Relaxed surfaces of TiS5 (Cmcm)

Miller indices refer to the conventional cell with roughly a = 3.4 Å, b = 13.7 Å, c = 11.4 Å. A slab's termination, or an adsorbate's site, needn't be the most stable one. Unless it was free, the lattice is the bulk crystal's, which may come from another functional.

A (010) slab (20 S and 4 Ti atoms), relaxed in r2SCAN+D4:
24
Lattice="3.3458 0 0 0 11.3595 0 0 0 25.939" pbc="T T F"
S 0 7.493 7.345
S 0 9.546 7.345
Ti 1.673 8.52 8.839
S 1.673 2.84 8.857
S 0 0.659 9.368
S 0 5.021 9.368
S 1.673 6.332 10.111
S 1.673 10.708 10.111
Ti 0 2.84 10.645
S 0 8.52 10.62
S 1.673 1.814 12.136
S 1.673 3.866 12.136
S 1.673 7.493 13.803
S 1.673 9.546 13.803
S 0 2.84 15.319
Ti 0 8.52 15.294
S 1.673 0.652 15.828
S 1.673 5.028 15.828
S 0 6.338 16.571
S 0 10.701 16.571
Ti 1.673 2.84 17.1
S 1.673 8.52 17.082
S 0 1.813 18.594
S 0 3.867 18.594

A (153) slab (60 S and 12 Ti atoms), relaxed in r2SCAN+D4 with the first 26 atoms held:
72
Lattice="10.5648 0 0 -2.6181 12.9087 0 0 0 25.4884" pbc="T T F"
S 0.784 3.51 10.944
S 6.698 4.674 10.947
S 5.686 2.079 11.167
S 7.101 9.822 11.207
Ti 9.114 4.488 11.292
S 8.335 6.886 11.439
S -0.449 8.253 11.687
Ti -1.228 10.65 11.834
S 0.784 5.316 11.919
S 4.818 0.15 11.959
S 1.187 10.464 12.179
S 7.101 11.628 12.182
S 8.7 2.539 12.743
S 4.049 3.704 12.746
S 3.037 1.108 12.966
S 4.452 8.851 13.006
Ti 6.465 3.518 13.091
S 5.686 5.915 13.237
S 7.466 7.282 13.486
Ti 6.688 9.679 13.633
S 8.7 4.345 13.717
S -0.449 12.088 13.758
S -1.462 9.493 13.978
S 4.452 10.657 13.981
S 6.051 1.568 14.541
S 1.4 2.733 14.544
S 1.281 5.873 7.027
S 5.592 6.194 6.96
S 9.57 3.303 7.09
S 6.181 12.632 7.323
S 4.672 9.922 7.449
S 3 8.708 7.535
S 1.016 3.872 7.557
S 1.954 11.626 7.647
Ti 3.665 6.447 7.713
Ti 4.179 12.022 8.406
S 4.843 0.596 8.5
S 8.484 2.82 8.734
S 8.87 0.712 9.093
S 3.454 4.5 9.252
S 9.355 5.806 9.27
S -0.794 10.848 9.416
Ti 1.171 5.453 9.543
S 0.429 7.935 9.766
Ti 1.449 11.698 10.046
S 3.445 6.367 10.097
S 2.045 9.349 10.412
S -0.761 12.664 10.389
S 3.923 11.475 10.581
S 2.777 4.42 14.583
S 1.794 7.574 14.724
Ti 3.826 2.349 14.951
S 4.932 6.32 15.158
Ti 3.976 8.674 15.339
S 1.696 9.511 15.393
S 5.995 3.393 15.499
S 9.637 1.079 15.914
S 6.472 8.615 15.891
S 7.104 10.576 16.197
S 3.117 0.512 16.402
Ti 1.114 1.939 16.968
Ti 1.384 7.69 17.092
S 2.14 5.361 17.187
S 3.89 10.245 17.297
S 3.495 2.305 17.366
S 5.707 11.064 17.726
S 0.671 4.071 17.808
S 3.667 8.159 17.825
S 9.574 1.413 17.94
S -0.323 8.974 17.888
S -0.321 7.016 18.481
S 0.566 0.289 18.647

A (132) slab (50 S and 10 Ti atoms), relaxed in r2SCAN+D4 with the first 24 atoms held:
60
Lattice="8.1755 0 0 4.1077 12.5277 0 0 0 26.611" pbc="T T F"
S 6.45 1.999 11.211
S 6.91 11.692 11.439
Ti 4.246 2.759 12.011
S 4.856 6.626 11.996
S 6.286 9.027 12.001
S 6.45 3.86 12.076
S 9.821 7.831 12.14
S 1.81 2.664 12.215
S 3.24 5.065 12.22
Ti 3.85 8.932 12.205
S 1.186 -0.001 12.777
S 9.821 9.692 13.005
S 4.396 0.886 13.606
S 4.856 10.579 13.834
Ti 2.192 1.645 14.406
S 2.802 5.513 14.391
S 4.233 7.913 14.396
S 4.396 2.746 14.471
S 7.768 6.717 14.535
S 7.931 1.55 14.61
S 9.361 3.951 14.615
Ti 9.971 7.819 14.6
S 11.415 11.413 15.172
S 7.768 8.578 15.4
S 5.889 0.045 7.246
S 6.064 5.106 7.276
S 6.71 10.311 7.389
S 7.588 6.257 7.743
S 5.055 1.795 8.001
S 5.769 11.955 8.179
S 8.233 3.05 8.535
Ti 8.154 12.108 8.561
S 8.495 4.839 9.334
Ti 6.202 3.737 9.585
S 3.805 8.996 9.659
S 3.844 3.81 9.817
Ti 6.023 10.045 9.801
S 5.291 6.171 9.857
S 6.897 7.609 9.88
S 8.583 10.384 9.949
S 3.244 0.936 10.423
S 3.807 10.818 10.596
S 6.342 12.287 16.015
S 10.973 9.641 16.188
S 5.634 0.194 16.662
S 7.321 2.968 16.731
Ti 8.195 0.532 16.81
S 8.926 4.407 16.754
S 10.374 6.768 16.794
S 2.237 1.582 16.952
Ti 8.015 6.841 17.026
S 5.723 5.739 17.277
S 5.985 7.528 18.076
Ti 10.172 10.997 18.05
S 4.381 11.151 18.432
S 9.163 8.782 18.61
S 6.629 4.321 18.868
S 7.507 0.267 19.222
S 8.153 5.472 19.335
S 8.329 10.533 19.365

A (041) slab (40 S and 8 Ti atoms), relaxed in r2SCAN+D4 with the first 26 atoms held:
48
Lattice="3.3458 0 0 1.6729 23.618 0 0 0 30.7282" pbc="T T F"
Ti 3.346 12.358 12.169
Ti 1.673 18.314 12.351
S 3.346 14.803 12.8
S 3.346 19.709 13.505
S 1.673 2.01 13.558
S 1.673 9.135 13.633
S 3.346 6.899 13.738
S 1.673 12.846 13.887
S 3.346 10.61 13.991
S 1.673 0.036 14.119
S 3.346 17.735 14.066
S 1.673 4.942 14.824
Ti 3.346 1.431 15.273
Ti 1.673 7.387 15.455
S 3.346 3.876 15.904
S 3.346 8.782 16.609
S 3.346 14.701 16.662
S 3.346 21.826 16.737
S 1.673 19.59 16.842
S 1.673 1.919 16.991
S 1.673 23.301 17.095
S 3.346 6.808 17.17
S 3.346 12.727 17.223
S 3.346 17.633 17.928
Ti 1.673 14.122 18.377
Ti 3.346 20.078 18.559
S 3.346 0.345 7.41
S 1.673 21.956 7.883
S 3.346 3.193 8.767
Ti 3.346 23.312 9.082
S 1.673 2.158 9.744
S 1.673 12.939 10.453
S 1.673 20.069 10.526
S 3.346 17.818 10.635
S 3.346 0.175 10.802
S 3.346 21.538 10.89
S 1.673 10.963 11.014
S 1.673 15.874 11.716
S 1.673 16.562 19.016
S 1.673 21.475 19.713
S 3.346 10.882 19.809
S 1.673 8.523 19.999
S 3.346 14.596 20.103
S 1.673 12.363 20.189
S 1.673 19.5 20.277
Ti 3.346 9.133 21.579
S 1.673 10.483 22.799
S 1.673 8.493 23.309

A (021) slab (40 S and 8 Ti atoms), relaxed in r2SCAN+D4:
48
Lattice="3.3458 0 0 0 26.1298 0 0 0 25.9261" pbc="T T F"
S 1.673 22.077 7.382
S 0 23.506 7.378
S 1.673 6.952 7.981
S 0 19.92 7.987
S 1.673 15.059 8.939
S 0 1.968 8.952
S 0 5.173 9.451
Ti 0 7.656 9.53
S 1.673 18.239 9.476
Ti 1.673 20.767 9.565
S 0 0.203 10.004
S 1.673 13.274 9.958
S 1.673 9.323 10.309
S 0 22.395 10.318
Ti 0 14.91 10.745
Ti 1.673 1.847 10.761
S 1.673 4.377 10.766
S 0 17.441 10.772
S 1.673 7.545 11.34
S 0 20.621 11.368
S 0 2.749 12.302
S 1.673 15.791 12.293
S 0 13.663 12.938
S 1.673 0.62 12.967
S 1.673 12.133 12.959
S 0 25.22 12.988
S 0 10.004 13.624
S 1.673 23.091 13.633
S 1.673 5.207 14.586
S 0 18.262 14.558
S 1.673 8.376 15.16
Ti 1.673 10.905 15.165
S 0 21.441 15.155
Ti 0 23.972 15.181
S 1.673 3.429 15.617
S 0 16.488 15.608
S 0 12.549 15.923
S 1.673 25.609 15.968
Ti 0 5.096 16.396
Ti 1.673 18.115 16.361
S 0 7.579 16.476
S 1.673 20.643 16.45
S 0 10.785 16.974
S 1.673 23.824 16.987
S 1.673 5.801 17.946
S 0 18.962 17.939
S 0 15.376 18.548
S 1.673 16.806 18.545

A (021) slab (20 S and 4 Ti atoms), relaxed in r2SCAN+D4 with the first 8 atoms held:
24
Lattice="3.3458 0 0 1.6729 13.0649 0 0 0 25.2904" pbc="T T F"
Ti 1.673 1.868 10.776
S 1.673 4.392 10.808
S 1.673 7.541 11.342
S 3.346 2.75 12.329
S 1.673 0.603 12.961
S 1.673 12.15 12.965
S 3.346 10.003 13.597
S 1.673 5.211 14.585
S 1.673 10.416 7.348
S 3.346 8.986 7.355
S 1.673 6.835 7.973
S 3.346 2.017 8.971
S 3.346 5.168 9.496
Ti 3.346 7.691 9.546
S 3.346 0.233 9.989
S 1.673 9.32 10.299
S 1.673 8.365 15.138
Ti 1.673 10.889 15.146
S 1.673 3.432 15.615
S 3.346 12.529 15.929
Ti 3.346 5.098 16.391
S 3.346 7.577 16.46
S 3.346 10.751 16.957
S 1.673 5.809 17.94
